Relaxed surfaces of Ca2Al2O5 (Ima2)

Miller indices refer to the conventional cell with roughly a = 14.5 Å, b = 5.5 Å, c = 5.3 Å. A slab's termination, or an adsorbate's site, needn't be the most stable one. Unless it was free, the lattice is the bulk crystal's, which may come from another functional.

A (112) slab (20 Al, 20 Ca and 50 O atoms), relaxed in r2SCAN with the first 34 atoms held:
90
Lattice="8.1103 0 0 2.8245 10.7799 0 0 0 26.8546" pbc="T T F"
O 8.287 9.558 11.237
Ca 3.273 4.271 11.486
O 7.826 6.804 11.495
Al 7.03 8.394 11.583
Al 10.162 10.209 11.763
Ca 6.095 5.389 12.099
O 1.151 0.031 12.154
O 6.601 1.047 12.378
Al 2.194 1.412 12.399
O 3.95 6.458 12.367
O 3.922 1.39 12.66
Ca 9.729 7.171 12.761
Al 5.595 2.551 12.924
O 7.316 3.664 13.054
Ca 4.264 8.734 13.146
O 6.575 8.688 13.29
O 4.593 4.039 13.491
O 10.053 9.45 13.48
O 1.977 5.022 13.56
O 1.516 2.269 13.817
Ca 7.898 10.516 13.809
Al 8.83 3.859 13.906
Al 3.852 5.674 14.085
Ca 7.895 0.854 14.421
O 5.776 6.276 14.477
O 5.75 1.922 14.689
O 3.116 7.291 14.7
Al 6.819 7.657 14.721
O 8.547 7.635 14.982
Ca 3.419 2.636 15.084
Al 10.22 8.796 15.246
O 3.831 9.908 15.377
Ca 6.065 4.198 15.468
O 8.375 4.152 15.612
O 6.113 9.219 7.618
O 8.807 10.649 7.8
Al 7.087 10.543 7.872
O 0.799 1.337 8.335
Ca 2.81 5.644 8.257
O 2.891 3.568 8.445
Al 7.189 1.033 8.496
Ca 6.023 7.267 8.515
O 8.319 6.906 8.659
O 6.232 2.445 8.808
O 3.607 7.737 8.819
O 3.413 0.757 9.013
Al 2.232 2.126 9.016
Ca 9.547 8.712 9.205
Ca 4.386 9.939 9.55
Al 5.871 3.946 9.614
O 4.901 5.442 9.645
O 7.388 0.145 10.031
O 7.509 4.516 10.067
Al 8.501 5.952 10.099
O 2.142 5.966 10.418
Ca 5.01 0.977 10.61
Al 3.767 7.173 10.594
O 5.524 8.18 10.677
O 2.007 2.348 10.85
Ca 7.863 2.452 11.044
O 2.792 8.606 11.14
O 5.397 3.203 11.168
O 3.748 0.475 15.803
O 3.733 4.962 15.791
O 9.193 10.276 15.818
Ca 1.633 5.958 16.051
O 6.166 8.502 16.135
Al 5.332 10.088 16.276
Al 5.701 1.159 16.437
Ca 4.439 7.063 16.735
O 7.626 1.689 16.785
O 4.943 2.81 16.913
O 2.313 8.15 16.942
Al 8.647 3.082 17.062
O 2.263 3.089 17.157
O 5.681 5.406 17.673
Ca 7.981 9.121 17.653
Al 3.755 4.255 17.754
O 8.344 6.748 18.048
O 4.928 10.34 17.953
Ca 10.769 10.287 17.952
O 5.501 0.536 18.163
Al 7.271 5.459 18.217
O 2.905 5.88 18.161
Ca 3.322 1.423 18.337
O 7.911 3.899 18.459
Al 1.913 7.3 18.507
Ca 6.032 2.633 18.95
O 4.063 3.371 19.271
O 9.758 8.762 19.339

A (121) slab (20 Al, 20 Ca and 50 O atoms), relaxed in r2SCAN with the first 36 atoms held:
90
Lattice="8.1103 0 0 -2.9399 10.5735 0 0 0 28.0198" pbc="T T F"
Al 0.773 3.374 11.664
Ca 4.78 8.066 11.818
Al 4.173 2.171 12.02
O -0.234 1.882 12.245
O 2.445 2.326 12.231
O 2.625 7.048 12.273
O 4.852 3.749 12.523
Ca 0.303 6.289 12.493
O 6.103 6.349 12.632
O 5.216 0.971 12.746
Al 7.14 0.26 12.848
O -2.035 9.997 12.882
Ca 2.949 4.86 13.233
O 0.617 4.064 13.407
O 0.736 8.642 13.397
O 3.459 9.212 13.478
Ca 6.582 3.083 13.909
Al -0.777 9.35 13.909
Al 2.458 7.72 14.032
Ca 1.294 1.838 14.185
Al 5.858 6.516 14.388
O 7.25 0.82 14.64
O 1.451 6.228 14.613
O 4.13 6.672 14.599
Ca 4.928 0.061 14.861
O -1.573 8.095 14.89
O 2.618 0.122 15
O -1.209 5.317 15.114
O 2.59 3.77 15.25
Al 0.715 4.606 15.216
Ca 4.634 9.206 15.601
O 5.361 2.415 15.765
O -0.026 2.984 15.846
O 2.302 8.41 15.775
Al 3.847 3.122 16.277
Ca 0.157 7.429 16.277
O 1.044 3.575 7.71
O 2.771 1.451 8.251
Al 1.065 1.935 8.316
O -0.015 0.589 8.703
O 2.62 10.552 8.885
Ca 0.12 4.982 9.138
Al 4.006 0.644 9.156
Ca 3.015 3.595 9.309
Al 4.132 9.666 9.373
O -2.329 8.768 9.729
Al -0.664 8.512 9.771
O 3.208 8.041 9.89
O 0.944 2.615 10.034
O 0.151 7.079 10.087
O 0.196 9.973 10.134
Ca 6.712 1.843 10.175
O 4.419 2.049 10.255
O 4.381 5.544 10.445
Al 2.842 6.469 10.607
O 1.786 4.978 10.817
Ca 1.254 0.516 10.93
O -0.966 4.259 10.974
O 4.101 10.278 11.096
Al 5.646 4.986 11.533
Ca 1.965 9.357 11.54
Al 7.113 1.507 16.451
Ca 3.111 6.262 16.695
Al 2.35 0.295 16.754
O 6.049 0.012 16.935
O 0.627 0.421 16.938
O 0.768 5.183 16.98
O 3.052 1.832 17.226
Ca 6.576 4.419 17.267
O 4.26 4.393 17.441
O 0.34 9.596 17.487
O 4.613 8.002 17.553
Al 2.153 9.136 17.583
Ca 1.186 3.049 17.956
O 7.08 2.241 18.15
O 1.764 7.439 18.087
O -0.954 6.535 18.363
Ca 4.975 1.477 18.791
Ca 4.674 10.168 18.768
Al 0.824 6.11 18.876
Al 5.597 7.263 18.856
O 1.996 4.787 19.2
Al 3.752 4.512 19.26
O 2.459 9.685 19.339
O 4.5 6.085 19.592
Ca -0.013 8.788 19.755
O 4.167 3.02 19.936
O -2.226 8.688 19.859
Ca 2.925 7.575 20.259
O 0.86 6.975 20.453

A (811) slab (28 Al, 28 Ca and 70 O atoms), relaxed in r2SCAN with the first 52 atoms held:
126
Lattice="7.519 0 0 3.2616 16.6595 0 0 0 27.9738" pbc="T T F"
O 4.359 11.669 11.727
O 5.528 3.483 11.825
Ca 6.929 16.08 11.891
Ca 3.36 15.914 11.971
O 5.064 14.353 12.177
O 7.488 1.643 12.373
O 9.26 13.972 12.36
Al 1.844 1.719 12.502
Al 5.603 1.719 12.502
Al 4.887 10.135 12.461
O 3.729 1.773 12.642
O 5.313 6.224 12.598
Al 9.224 9.63 12.702
O 1.99 5.843 12.78
O 3.423 9.205 12.906
Ca 7.493 3.975 13.133
Ca 3.543 4.141 13.054
O 8.914 16.624 13.175
O 8.243 8.279 13.348
O 1.893 0.093 13.445
Ca 3.294 12.69 13.512
Ca 7.244 12.524 13.592
O 8.948 10.963 13.798
O 5.625 10.582 13.98
O 7.115 14.913 13.993
Al 8.77 6.745 14.082
Al 5.23 14.989 14.123
Al 8.989 14.989 14.123
O 1.678 2.834 14.218
Al 5.589 6.24 14.323
O 3.355 15.042 14.263
O 5.874 2.453 14.401
O 7.307 5.815 14.526
Ca 7.427 0.751 14.675
Ca 3.858 0.585 14.754
O 5.279 13.234 14.796
O 4.608 4.89 14.969
Ca 7.178 9.3 15.133
O 9.039 13.363 15.066
Ca 3.609 9.134 15.212
O 5.313 7.573 15.419
O 1.99 7.192 15.601
O 3.48 11.523 15.614
Al 5.135 3.355 15.703
Al 5.354 11.599 15.744
Al 9.114 11.599 15.744
O 8.823 16.104 15.839
Al 1.954 2.85 15.944
O 7.239 11.652 15.884
O 5.501 15.723 16.022
O 3.672 2.425 16.147
Ca 7.053 14.021 16.296
O 3.441 12.203 7.471
O 7.209 12.255 7.629
O 8.938 15.734 7.814
Al 9.105 11.838 7.903
Al 5.305 11.895 7.976
Ca 7.057 14.62 8.019
Ca 3.42 14.549 8.122
O 5.276 15.828 8.146
O 9.124 10.182 8.401
O 5.354 10.309 8.663
O 1.421 2.068 8.866
O 7.286 8.488 9.227
Al 1.445 0.374 9.251
O 5.13 13.065 9.336
Al 5.412 8.538 9.406
O 3.528 8.597 9.424
Al 9.155 8.552 9.387
Al 8.986 16.382 9.424
O 9.267 12.685 9.512
Ca 7.304 10.688 9.822
Ca 3.361 10.819 9.774
O 3.181 16.175 9.778
O 5.425 6.776 10.029
Ca 3.378 2.557 10.136
Ca 7.354 2.729 10.232
O 7.948 15.078 10.179
O 1.686 6.899 10.26
O 5.322 1.162 10.383
O 3.603 4.935 10.766
Al 8.49 13.545 10.825
O 2.1 0.64 10.909
O 7.371 5.051 10.949
Al 1.739 5.242 11.015
Al 5.457 5.23 11.027
O 9.004 9.671 11
Al 5.366 13.024 11.069
O 5.669 9.252 11.208
Ca 3.633 7.367 11.332
Ca 7.232 7.453 11.271
O 7.07 12.558 11.315
O 1.741 3.389 11.583
Ca 3.487 13.892 16.341
O 0.968 1.452 16.583
O 9.144 9.93 16.614
O 5.394 10.052 16.796
Ca 7.386 5.797 17.216
Ca 3.379 5.864 17.191
Al 5.397 8.02 17.197
Al 1.672 8.077 17.205
O 5.817 3.475 17.323
O 1.61 3.942 17.265
O 7.268 8.329 17.268
Al 4.83 16.637 17.332
O 3.553 8.428 17.473
O 5.184 12.698 17.642
Al 9.115 16.11 17.557
Ca 3.492 10.671 17.846
O 9.518 12.421 17.78
O 3.335 15.727 17.831
Ca 7.329 10.547 17.911
O 5.39 6.453 17.966
Ca 7.532 2.569 18.205
O 8.001 14.78 18.157
Ca 4.009 2.286 18.292
O 1.615 6.694 18.259
O 2.391 0.537 18.809
O 5.564 0.724 18.766
Al 8.752 13.362 19.042
Al 5.903 13.189 19.117
O 7.339 12.325 19.447
Ca 7.283 15.92 19.92
O 5.505 14.481 20.123
Ca 3.603 15.543 20.052
O 9.377 14.344 20.329

A (123) slab (28 Al, 28 Ca and 70 O atoms), relaxed in r2SCAN with the first 51 atoms held:
126
Lattice="8.1103 0 0 -0.6609 17.1822 0 0 0 26.0178" pbc="T T F"
Ca 6.095 6.165 11.101
O 4.801 16.68 11.142
O 3.95 7.26 11.223
O 7.418 15.697 11.206
Ca 1.619 8.02 11.517
Al 7.338 0.215 11.574
Al 3.544 15.574 11.642
Ca 4.264 9.621 11.687
O 6.575 9.594 11.836
O 4.34 13.987 11.769
O 1.151 0.864 11.881
Al 2.194 2.265 11.936
O 1.942 10.375 11.921
O 6.601 1.9 11.965
Ca -0.212 11.476 12.103
O 3.922 2.279 12.198
Al 5.595 3.465 12.303
O 7.316 4.585 12.282
O 1.977 5.999 12.599
Ca 2.61 12.666 12.558
O 4.593 5.016 12.663
O 0.465 13.761 12.68
Al 3.852 6.716 13.031
Ca 6.243 14.521 12.974
Al 0.72 4.893 13.099
Ca 0.779 16.122 13.144
O 1.516 3.305 13.226
O 5.776 7.365 13.338
O 3.089 16.096 13.293
O 3.116 8.401 13.422
Al 6.819 8.766 13.393
O 6.567 16.877 13.378
Ca 5.073 0.795 13.56
O 0.437 8.78 13.655
O 3.831 11.086 13.738
Al 2.11 9.966 13.76
Ca 7.895 1.985 14.015
O 5.75 3.08 14.137
O 1.108 11.517 14.12
O 6.602 12.5 14.055
Ca 3.419 3.84 14.431
Al 0.367 13.217 14.488
Ca 6.065 5.441 14.601
Al 5.345 11.394 14.556
O 0.265 5.415 14.75
O 6.141 9.807 14.683
O 3.743 6.195 14.835
O 2.291 13.866 14.795
O -0.37 14.903 14.879
Al 3.334 15.267 14.85
Ca 1.588 7.296 15.017
O 5.994 0.18 7.615
O 2.654 15.815 7.577
Al 3.619 17.165 7.711
O 0.872 1.87 7.987
Al 7.245 1.439 8.13
O 6.275 2.852 8.343
O 3.64 3.726 8.389
Al 2.395 2.555 8.646
Ca 2.554 14.007 8.739
O 3.378 1.035 8.772
Al 5.308 4.354 8.752
Ca 7.499 12.336 8.875
O 4.801 13.774 8.938
O 4.808 6.073 9.041
O 0.085 14.531 8.992
O 7.496 5.168 9.095
Al 0.449 6.46 9.241
Ca 6.083 15.558 9.231
O 2.126 6.631 9.31
Ca 0.897 16.837 9.42
Al 3.925 7.703 9.468
O 5.416 8.786 9.472
O 7.45 0.663 9.742
O 2.773 9.185 9.712
O 0.095 10.346 9.686
Al 6.97 9.136 10.13
Ca 5.062 1.635 10.165
Ca 7.762 3.285 10.242
Al 2.05 10.758 10.188
O 1.932 3.031 10.348
O -0.285 7.596 10.332
O 1.29 12.565 10.279
O 5.422 3.879 10.525
Ca 3.212 5.023 10.512
O 3.749 11.618 10.497
Al 4.897 12.919 10.451
O 6.631 12.875 10.827
Al 0.378 14.212 10.812
O 2.029 15.287 10.8
O 5.059 15.32 15.127
Al 6.704 16.447 15.208
O 1.017 0.335 15.27
Ca 4.429 8.431 15.402
O 2.275 9.565 15.55
O 6.43 0.859 15.555
O 3.838 1.723 15.571
Al 5.725 2.58 15.942
Ca -0.091 10.555 15.993
Al 2.537 0.671 16.109
O 7.657 3.146 16.235
Ca 2.662 11.802 16.198
O 4.918 11.911 16.192
O 2.677 16.231 16.225
O 4.968 4.202 16.28
Al 0.559 4.579 16.312
O 0.22 12.86 16.333
Ca 6.173 13.668 16.31
O 2.28 4.547 16.466
O 5.656 6.922 16.669
Ca 0.77 15.038 16.773
Al 3.771 5.832 16.868
O 0.228 8.347 16.89
O 2.901 7.477 17.068
O 6.775 16.094 17.101
Al 7.255 7.081 17.172
Al 1.94 8.95 17.238
Ca 4.598 17.073 17.188
Ca 8.017 1.209 17.379
O -0.19 5.565 17.596
O 2.094 1.18 17.721
O 5.655 2.059 17.804
Ca 3.382 3.073 17.797
O 1.744 10.515 17.872
Ca 6.069 4.366 18.247
O 4.09 5.121 18.495

A (501) slab (20 Al, 20 Ca and 50 O atoms), relaxed in r2SCAN with the first 32 atoms held:
90
Lattice="5.4041 0 0 -2.702 14.9154 0 0 0 27.6331" pbc="T T F"
Al 3.104 2.658 11.559
O 1.339 10.408 11.569
Ca 2.57 6.132 11.989
Al 2.702 9.195 12.065
Ca 2.834 12.2 12.174
O 3.44 1.117 12.406
O -0.304 12.53 12.548
O -1.364 7.973 12.566
Al 5.002 0.367 12.819
O 2.398 3.702 12.769
O 1.364 8.117 12.829
Ca 0.132 3.842 13.248
Al 0 6.905 13.325
Ca -0.132 9.909 13.433
O 1.964 13.742 13.666
O 4.066 5.683 13.826
O 3.006 10.239 13.807
O 0.304 1.412 14.029
O 1.339 5.827 14.088
Al 0.402 12.992 14.078
Ca 2.57 1.551 14.508
Al 2.702 4.614 14.584
Ca 2.834 7.619 14.692
O 0.738 11.451 14.925
O 4.041 3.392 15.085
O -0.304 7.949 15.067
O 1.364 3.536 15.347
Al 2.3 10.702 15.337
O -0.304 14.037 15.288
Al 0 2.324 15.843
Ca 2.834 14.176 15.767
Ca -0.132 5.328 15.952
O 3.318 2.462 7.673
O 2.02 7.46 7.738
O 2.52 12.71 7.946
Al 0.731 8.573 7.956
Ca 2.475 4.392 8.096
Ca 0.324 12.727 8.096
O 0.762 10.249 8.224
Al 2.783 1.176 8.648
O 1.423 0.068 8.689
O -0.671 7.917 8.67
O 0.47 4.357 8.896
O 4.11 0.143 9.139
Al 3.142 7.341 9.074
Ca 2.735 10.883 9.233
Ca 0.06 2.089 9.251
Al 2.793 13.827 9.321
O 3.433 5.708 9.759
O -1.187 12.543 9.998
O 2.265 2.108 10.149
Al -0.395 4.958 10.253
O 1.4 12.626 10.315
O 2.451 8.277 10.384
Ca 0.111 8.414 10.803
Ca -0.132 14.485 10.902
Al 0.048 11.602 10.987
O 4.629 3.416 11.123
O -1.283 10.291 11.317
O -2.338 14.683 11.383
O 0.246 5.999 11.554
O 1.966 9.227 16.276
O 4.074 1.115 16.372
O 2.955 5.511 16.435
O 3.014 11.815 16.463
O 1.339 1.242 16.638
Al 0.368 8.494 16.565
Ca -0.163 11.996 16.87
Al 2.729 0.111 17.151
Ca 2.842 3.075 17.202
O -0.258 3.368 17.541
O 0.791 7.05 17.493
O -0.479 9.669 17.557
O 1.326 13.646 17.643
Al 2.302 6.19 17.912
O -1.476 13.786 17.97
Al 2.686 12.436 18.136
Ca -0.139 0.904 18.569
Ca 2.685 9.356 18.571
O 2.955 0.764 18.832
O 3.309 7.221 18.866
O 1.344 11.456 18.85
O 1.543 4.974 18.988
Al 0.461 3.654 19.093
Al -0.015 10.386 19.156
O -1.408 11.493 19.221
Ca -0.045 7.072 19.615
Ca 0.011 13.624 19.577
O 0.588 9.06 20.042
O 0.242 2.408 20.147

A (710) slab (24 Al, 24 Ca and 60 O atoms), relaxed in r2SCAN with the first 49 atoms held:
108
Lattice="5.228 0 0 2.614 20.2334 0 0 0 28.7158" pbc="T T F"
Al 5.447 16.082 11.816
Ca 5.224 2.128 12.008
Ca 2.61 10.802 12.003
O 1.275 6.276 12.094
O 3.889 6.3 12.103
Al 2.576 7.604 12.439
O 2.501 13.093 12.353
O 2.501 2.116 12.524
O 1.275 8.932 12.783
O 3.889 8.908 12.774
Ca 2.61 4.407 12.874
Ca 5.224 13.08 12.869
Al 2.833 19.36 13.061
O 4.592 19.674 13.18
O 5.115 4.073 13.268
Al 5.19 10.13 13.398
O 5.115 16.187 13.528
O 4.592 0.586 13.616
Al 2.833 0.9 13.735
Ca 5.224 7.18 13.928
Ca 2.61 15.853 13.923
O 6.503 11.328 14.013
O 3.889 11.351 14.022
O 2.501 18.144 14.272
O 2.501 7.167 14.444
Al 2.576 12.656 14.358
O 3.889 13.96 14.693
O 6.503 13.984 14.702
Ca 2.61 9.458 14.793
Ca 5.224 18.132 14.788
Al 5.447 4.178 14.981
O 1.978 4.492 15.1
O 5.115 9.125 15.187
Al 5.19 15.182 15.318
O 2.501 1.005 15.448
O 4.592 5.638 15.535
Al 2.833 5.952 15.655
Ca 5.224 0.672 15.842
Ca 5.224 12.232 15.847
O 3.889 16.403 15.942
O 6.503 16.38 15.933
O 5.115 2.963 16.191
Al 2.576 17.708 16.277
O 2.501 12.219 16.363
O 3.889 19.012 16.613
O 6.503 19.035 16.622
Ca 2.61 2.95 16.708
Ca 2.61 14.51 16.713
Al 5.447 9.23 16.9
O 2.486 9.796 7.559
Ca 2.678 11.927 8.138
O 4.787 16.488 8.236
O 4.86 12.278 8.839
Al 5.165 18.018 8.845
Ca 5.272 14.46 8.969
Al 2.755 9.301 9.149
O 6.588 18.981 9.056
O 3.872 19.152 9.097
O 2.306 14.058 9.43
O 4.453 9.549 9.558
Al 7.806 20.218 9.772
O 1.86 10.672 9.943
Al 5.346 11.021 9.916
Ca 2.724 17.262 9.907
Ca 2.564 5.68 10.11
O 1.243 1.273 10.318
O 3.904 1.269 10.282
O 2.397 7.902 10.311
Al 2.576 2.412 10.656
O 5.057 17.414 10.767
O 1.307 3.974 10.901
O 3.851 3.965 10.885
Ca 5.229 19.69 10.92
Ca 5.287 8.233 10.976
Al 2.791 14.271 11.078
O 4.558 14.653 11.223
O 7.696 19.251 11.403
Al 5.191 4.963 11.682
O 5.095 11.088 11.703
O 7.206 15.782 11.67
Al 2.577 0.11 17.008
O 1.974 9.52 17.108
O 5.113 14.217 17.081
O 2.45 6.02 17.35
O 4.586 10.687 17.518
Al 2.811 11.038 17.617
Ca 5.265 17.112 17.693
O 1.244 1.144 17.839
O 3.915 1.144 17.829
Ca 5.228 5.778 17.868
Al 5.193 2.611 18.012
O 4.998 7.985 18.053
O 3.933 3.849 18.431
O 2.412 17.422 18.428
O 1.238 3.813 18.453
Ca 2.565 19.627 18.584
Ca 2.743 7.915 18.699
Al 5.409 14.366 18.828
O 1.936 14.646 18.829
Al 2.579 4.844 18.892
O 4.517 15.819 19.221
O 2.405 11.202 19.327
Ca 5.384 11.069 19.569
Al 2.803 16.07 19.582
O 2.645 6.154 19.951
O 4.974 13.095 19.953
Ca 2.748 13.532 20.66
O 2.547 15.595 21.191

A (213) slab (28 Al, 28 Ca and 70 O atoms), relaxed in r2SCAN with the first 51 atoms held:
126
Lattice="8.1103 0 0 1.0241 15.4904 0 0 0 26.8875" pbc="T T F"
O 0.993 12.533 11.23
O 4.801 4.91 11.297
O 6.025 10.734 11.287
Al 0.394 5.268 11.372
O 6.486 13.496 11.445
Ca 7.75 1.736 11.593
O 2.122 5.207 11.627
Al 5.229 12.293 11.613
O 1.95 1.669 11.728
Ca 4.295 9.245 11.672
O 5.428 2.395 12.03
Al 3.795 6.316 12.063
O 2.15 10.261 12.098
Al 8.362 14.061 12.063
O 5.516 7.396 12.358
Ca 3.273 3.399 12.515
O 2.175 14.597 12.54
Ca 7.928 10.907 12.594
O 2.793 7.701 12.846
O 6.601 0.077 12.913
O 7.826 5.902 12.903
Al 2.194 0.435 12.989
O 8.287 8.663 13.061
O 3.922 0.374 13.243
Al 7.03 7.461 13.229
Ca 2.464 12.395 13.209
Ca 6.095 4.413 13.288
O 4.774 12.327 13.344
O 8.252 13.053 13.646
Al 5.595 1.483 13.679
O 3.95 5.429 13.714
Al 2.052 9.228 13.679
O 7.316 2.563 13.974
Ca 6.098 14.057 14.131
Ca 1.619 6.075 14.21
O 3.976 9.765 14.156
O 1.516 1.07 14.519
O 4.593 2.869 14.462
O 1.315 10.735 14.529
Al 5.019 11.094 14.605
O 1.977 3.831 14.678
Al 0.72 2.629 14.845
Ca 4.264 7.562 14.825
O 6.747 11.033 14.859
Ca 8.92 15.071 14.904
O 6.575 7.495 14.96
O 5.75 0.596 15.33
Al 3.852 4.396 15.295
O 1.942 8.22 15.263
Al 8.42 12.141 15.295
O 2.031 13.222 15.59
O 7.827 7.926 7.807
O 4.202 13.705 7.799
Ca 0.952 9.668 7.923
O 1.195 5.048 8.107
O 2.407 7.64 8.097
Al 0.82 6.727 8.329
Al 5.227 14.901 8.321
O 6.954 15.044 8.264
Ca 4.122 11.63 8.398
O 6.359 11.318 8.527
Ca 7.654 3.687 8.596
O 1.725 12.009 8.767
O 5.604 4.545 8.892
Al 7.179 0.594 9.086
O 0.733 1.41 9.085
Al 3.654 8.313 9.105
Ca 3.171 5.031 9.255
Ca 7.739 12.856 9.291
O 5.361 8.773 9.359
O 3.305 0.188 9.614
O 6.221 1.918 9.614
O 2.892 9.808 9.584
Al 6.566 10.052 9.692
Al 2.325 1.653 9.949
O 3.514 2.914 9.925
Ca 6.025 6.537 9.942
Ca 2.574 13.99 9.886
O 8.304 6.549 10.128
O 8.319 9.998 10.087
Al 5.33 3.416 10.324
O 3.623 7.143 10.403
Al 1.894 11.138 10.412
O 8.525 14.988 10.413
O 3.741 12.268 10.695
O 7.579 3.889 10.913
Ca 5.008 0.307 11.148
Ca 1.352 8.209 11.069
Ca 3.494 1.167 15.714
O 5.768 4.829 15.727
Ca 7.963 9.178 15.665
O 7.396 13.554 16.026
O 3.166 5.926 16.116
O 4.358 11.739 16.133
O 8.476 6.025 16.228
Al 6.779 6.177 16.207
O 4.72 14.509 16.283
Ca 6.073 2.687 16.374
Ca 2.611 10.286 16.465
Al 3.49 13.275 16.537
O 0.311 2.606 16.624
O 3.633 3.338 16.852
O 8.555 11.282 16.915
Al 6.804 15.033 17.026
Al 2.228 7.419 17.122
O 3.883 8.479 17.156
Ca 1.581 4.608 17.299
O 7.623 0.051 17.411
Ca 6.265 11.996 17.459
Al 0.688 1.235 17.618
O 6.049 6.763 17.727
Al 5.475 8.361 17.72
O 1.19 8.851 17.7
O 4.879 1.081 17.768
O 6.588 9.629 17.785
O 3.086 13.322 18.238
O 2.237 1.319 18.32
Al 3.776 2.357 18.344
Al 8.276 10.12 18.332
Ca 4.277 5.397 18.503
O 2.308 6.311 18.494
Ca 8.901 13.153 18.496
O 6.551 13.978 18.468
Ca 4.581 14.806 18.862
O 4.183 3.476 19.517
O 8.164 11.338 19.491

A (510) slab (20 Al, 20 Ca and 50 O atoms), relaxed in r2SCAN with the first 45 atoms held:
90
Lattice="5.228 0 0 2.614 15.3025 0 0 0 29.4867" pbc="T T F"
O 5.115 11.753 11.825
Al 2.833 14.96 11.76
O 4.592 15.256 11.918
Ca 2.61 4.919 12.236
Al 2.576 8.146 12.206
Ca 2.61 11.373 12.175
O 4.592 1.036 12.493
O 5.115 4.539 12.586
Al 2.833 1.332 12.651
O 3.889 9.398 12.702
O 6.503 9.42 12.714
O 2.501 13.602 12.809
Ca 5.224 13.525 13.319
Al 5.19 10.531 13.474
Ca 5.224 7.538 13.63
O 2.501 7.461 14.14
O 6.503 11.643 14.235
O 3.889 11.665 14.247
Al 5.447 4.428 14.298
O 2.501 1.221 14.363
O 1.978 4.724 14.455
Ca 5.224 0.841 14.712
Al 2.576 12.917 14.743
Ca 2.61 9.69 14.774
O 4.592 5.807 15.031
O 5.115 9.31 15.124
Al 2.833 6.103 15.189
O 3.889 14.169 15.24
O 5.115 3.07 15.347
O 6.503 14.191 15.252
Ca 2.61 2.993 15.857
Al 2.576 0 16.012
Ca 5.224 12.309 16.168
O 2.501 12.232 16.678
O 1.275 1.134 16.785
O 3.889 1.111 16.773
Al 5.447 9.199 16.836
O 2.501 5.993 16.901
O 1.978 9.496 16.993
Al 5.19 2.386 17.281
Ca 5.224 5.612 17.25
Ca 2.61 14.461 17.312
O 4.592 10.578 17.569
Al 2.833 10.874 17.727
O 5.115 14.081 17.661
O 2.669 15.282 7.52
O 2.415 8.52 8.097
Ca 2.714 13.338 8.461
Al 5.167 1.141 8.727
Al 2.714 9.84 9.167
O 4.859 13.262 9.232
O 1.295 2.065 9.341
O 3.815 2.117 9.277
Ca 2.534 6.781 9.428
O 4.364 10.425 9.421
Ca 2.582 0.087 9.536
O 7.028 11.365 9.636
Al 2.553 3.296 9.865
Al 5.318 11.781 9.991
O 7.607 15.064 10.094
O 1.289 4.686 10.203
O 3.84 4.672 10.216
O 2.447 8.816 10.574
Ca 5.24 8.91 10.813
Ca 5.178 2.82 11.014
Al 5.185 5.615 11.099
O 3.935 6.895 11.639
O 2.491 2.75 11.716
O 1.235 6.828 11.714
O 1.3 3.626 17.946
O 3.88 3.735 17.907
O 5.098 7.79 17.864
Al 2.566 5 18.37
Ca 2.645 1.631 18.643
Ca 2.398 8.239 18.976
O 1.227 5.823 19.337
O 4.999 1.788 19.356
O 3.822 5.915 19.428
O 2.472 10.57 19.426
Al 5.407 14.009 19.416
Al 5.177 7.043 19.537
O 7.175 14.271 19.456
Ca 5.322 10.571 19.821
Ca 5.162 3.933 19.854
O 1.903 0.123 19.959
Al 0.187 0.321 20.341
O 5.655 8.404 20.413
O 4.952 12.634 20.4
Ca 2.779 13.027 21.214
O 7.782 15.019 21.907

A (010) slab (12 Al, 12 Ca and 30 O atoms), relaxed in RPBE:
54
Lattice="5.3387 0 0 0 14.6159 0 0 0 23.2682" pbc="T T F"
O 1.486 0.048 7.842
O 1.486 7.26 7.842
O 1.986 10.962 7.98
Al 0.336 10.962 8.442
O 5.045 2.128 8.561
O 5.045 5.18 8.561
Ca 2.729 1.646 8.737
Ca 2.729 5.662 8.737
Ca 2.703 8.987 8.748
Ca 2.703 12.936 8.748
Al 0.206 0.405 9.022
Al 0.206 6.903 9.022
O 5.03 9.439 8.961
O 5.03 12.485 8.961
Al 0.135 3.654 9.354
O 1.937 3.654 9.722
O 3.982 0.176 10.156
O 3.982 7.132 10.156
O 1.284 0.433 10.436
O 1.284 6.875 10.436
O 4.633 3.654 10.961
O 2.558 9.393 11.126
O 2.558 12.531 11.126
Ca 5.284 8.925 11.244
Ca 5.284 12.998 11.244
Al 2.84 3.654 11.348
Al 2.617 0 11.634
Al 2.617 7.308 11.634
Al 2.84 10.962 11.921
Ca 5.284 1.617 12.024
Ca 5.284 5.69 12.024
O 2.558 2.085 12.142
O 2.558 5.223 12.142
O 4.633 10.962 12.307
O 1.284 7.741 12.832
O 1.284 14.183 12.832
O 3.982 7.484 13.112
O 3.982 14.44 13.112
O 1.937 10.962 13.546
Al 0.135 10.962 13.915
Al 0.206 7.713 14.246
Al 0.206 14.211 14.246
O 5.03 2.131 14.307
O 5.03 5.177 14.307
Ca 2.703 1.68 14.52
Ca 2.703 5.628 14.52
Ca 2.729 8.954 14.531
Ca 2.729 12.97 14.531
O 5.045 9.435 14.707
O 5.045 12.488 14.707
Al 0.336 3.654 14.826
O 1.986 3.654 15.288
O 1.486 7.356 15.426
O 1.486 14.568 15.426
